Relaxed structures: P-62m TaN(11-20) on P212121 BaGeO3(001)

2 cells of TaN(11-20) on 2 of BaGeO3(001), with [0001] along [010]; the film is strained by +2.1% and −1.9% in the plane and −0.4% along its normal. The learned potential PET-MAD placed the film on the substrate, for up to three pairs of terminations. DFT then relaxed up to 6 Å on each side of the interface, with the rest of the substrate held and the rest of the film rigid, and the same atoms of each slab alone.

The interface (12 Ba, 12 Ge, 30 N, 36 O and 30 Ta atoms), relaxed in r2SCAN+rVV10:
120
Lattice="0 5.7 0 -9.1875 0 0 0 0 43.2" pbc="T T F"
O -8.109 5.239 6.539
O -3.515 5.239 6.539
Ba -5.884 1.008 6.942
Ba -1.291 1.008 6.942
O -8.113 2.298 7.47
O -3.519 2.298 7.47
Ge -8.403 3.985 7.653
Ge -3.809 3.985 7.653
O -5.606 4.011 7.992
O -1.013 4.011 7.992
O -7.906 4.425 9.354
O -3.312 4.425 9.354
Ge -6.128 4.561 9.622
Ge -1.535 4.561 9.622
O -5.834 0.567 9.706
O -1.24 0.567 9.706
Ba -8.19 1.796 10.426
Ba -3.597 1.796 10.426
O -5.782 3.496 10.926
O -1.189 3.496 10.926
O -8.018 0.644 12.8
O -3.424 0.644 12.8
Ba -5.633 4.665 13.277
Ba -1.04 4.665 13.277
O -7.992 3.449 13.931
O -3.398 3.449 13.931
Ge -7.7 1.754 14.08
Ge -3.106 1.754 14.08
O -5.915 1.648 14.397
O -1.322 1.648 14.397
O -8.212 1.202 15.722
O -3.618 1.202 15.722
Ge -5.403 1.097 16.039
Ge -0.809 1.097 16.039
O -5.695 5.101 16.188
O -1.101 5.101 16.188
Ba -7.93 3.885 16.842
Ba -3.337 3.885 16.842
O -5.721 2.206 17.319
O -1.127 2.206 17.319
O -8.321 5.053 19.155
O -3.386 4.965 19.347
Ba -5.846 0.943 19.617
Ba -1.277 0.997 19.646
O -8.031 2.281 20.086
O -3.518 2.168 20.312
Ge -8.488 3.905 20.424
Ge -3.72 3.853 20.621
O -5.498 3.946 20.923
O -0.97 3.685 21.109
O -7.893 4.583 21.953
O -3.188 4.24 22.332
O -1.23 0.525 22.385
O -5.826 0.605 22.367
Ge -6.175 4.619 22.452
Ge -1.414 4.533 22.674
Ba -8.148 1.712 22.884
Ba -3.601 1.539 23.02
O -6.06 3.568 23.787
O -0.64 3.839 24.09
N -7.923 5.405 25.242
N -2.497 2.434 25.324
N -2.478 5.367 25.281
N -7.97 2.391 25.367
N -5.141 2.417 25.827
N -5.142 5.344 25.762
Ta -6.73 3.893 25.954
Ta -0.603 5.272 26.004
Ta -0.646 2.531 26.057
Ta -6.702 1.033 26.24
Ta -3.62 3.895 26.194
Ta -3.642 1.03 26.307
N -6.977 2.491 27.803
N -6.978 5.29 27.784
N -3.352 2.479 27.867
N -3.355 5.293 27.856
N -0.562 2.474 28.146
N -0.557 5.311 28.118
Ta -8.242 1.045 28.775
Ta -2.06 1.034 28.787
Ta -5.18 2.47 28.772
Ta -8.227 3.896 28.755
Ta -2.074 3.886 28.784
Ta -5.183 5.308 28.773
N -7.959 2.48 30.37
N -2.348 2.452 30.371
N -7.959 5.33 30.37
N -2.348 5.302 30.371
N -5.153 2.465 30.819
N -5.153 5.315 30.819
Ta -6.685 1.041 31.372
Ta -3.623 1.042 31.372
Ta -0.56 2.466 31.368
Ta -6.685 3.891 31.372
Ta -3.623 3.892 31.372
Ta -0.56 5.316 31.368
N -6.912 2.464 32.979
N -3.391 2.465 32.989
N -6.912 5.314 32.979
N -3.391 5.315 32.989
N -0.555 2.465 33.37
N -0.555 5.315 33.37
Ta -8.228 1.042 33.945
Ta -2.072 1.04 33.915
Ta -8.228 3.892 33.945
Ta -2.072 3.89 33.915
Ta -5.168 2.461 34.066
Ta -5.168 5.311 34.066
N -2.176 2.465 35.522
N -2.176 5.315 35.522
N -8.104 2.467 35.579
N -8.104 5.317 35.579
Ta -6.572 1.044 36.223
Ta -6.572 3.894 36.223
Ta -3.544 1.042 36.406
Ta -3.544 3.892 36.406
N -5.038 2.47 36.49
N -5.038 5.32 36.49
Ta -0.575 2.464 36.696
Ta -0.575 5.314 36.696

The strained slab of P-62m TaN(11-20) alone (30 N and 30 Ta atoms), relaxed in r2SCAN+rVV10:
60
Lattice="0 5.7 0 -9.1875 0 0 0 0 25.6" pbc="T T F"
N -7.974 2.49 7.101
N -2.346 2.486 7.099
N -7.974 5.34 7.101
N -2.346 5.337 7.099
N -5.159 2.489 7.484
N -5.159 5.338 7.484
Ta -6.726 1.066 7.923
Ta -3.591 1.061 7.923
Ta -0.567 2.488 7.945
Ta -6.726 3.916 7.923
Ta -3.591 3.911 7.923
Ta -0.567 5.338 7.945
N -6.954 2.492 9.585
N -3.364 2.484 9.586
N -6.954 5.342 9.585
N -3.364 5.334 9.586
N -0.565 2.488 10.008
N -0.565 5.338 10.008
Ta -8.224 1.069 10.569
Ta -2.094 1.057 10.568
Ta -5.16 2.488 10.551
Ta -8.224 3.919 10.569
Ta -2.094 3.907 10.568
Ta -5.16 5.338 10.551
N -7.964 2.502 12.159
N -2.353 2.475 12.16
N -2.353 5.325 12.16
N -7.964 5.352 12.159
N -5.157 2.487 12.608
N -5.157 5.337 12.608
Ta -6.689 1.063 13.162
Ta -3.628 1.064 13.161
Ta -0.565 2.488 13.158
Ta -6.689 3.914 13.162
Ta -3.628 3.914 13.161
Ta -0.565 5.338 13.158
N -6.917 2.487 14.769
N -3.395 2.487 14.779
N -6.917 5.337 14.769
N -3.395 5.337 14.779
N -0.559 2.487 15.159
N -0.559 5.337 15.159
Ta -8.232 1.064 15.735
Ta -2.076 1.063 15.704
Ta -8.232 3.914 15.735
Ta -2.076 3.913 15.704
Ta -5.172 2.483 15.855
Ta -5.172 5.333 15.855
N -2.181 2.487 17.311
N -2.181 5.337 17.311
N -8.109 2.489 17.368
N -8.109 5.339 17.368
Ta -6.577 1.066 18.012
Ta -6.577 3.916 18.012
Ta -3.548 1.064 18.195
Ta -3.548 3.914 18.195
N -5.043 2.492 18.279
N -5.043 5.342 18.279
Ta -0.58 2.486 18.486
Ta -0.58 5.336 18.486
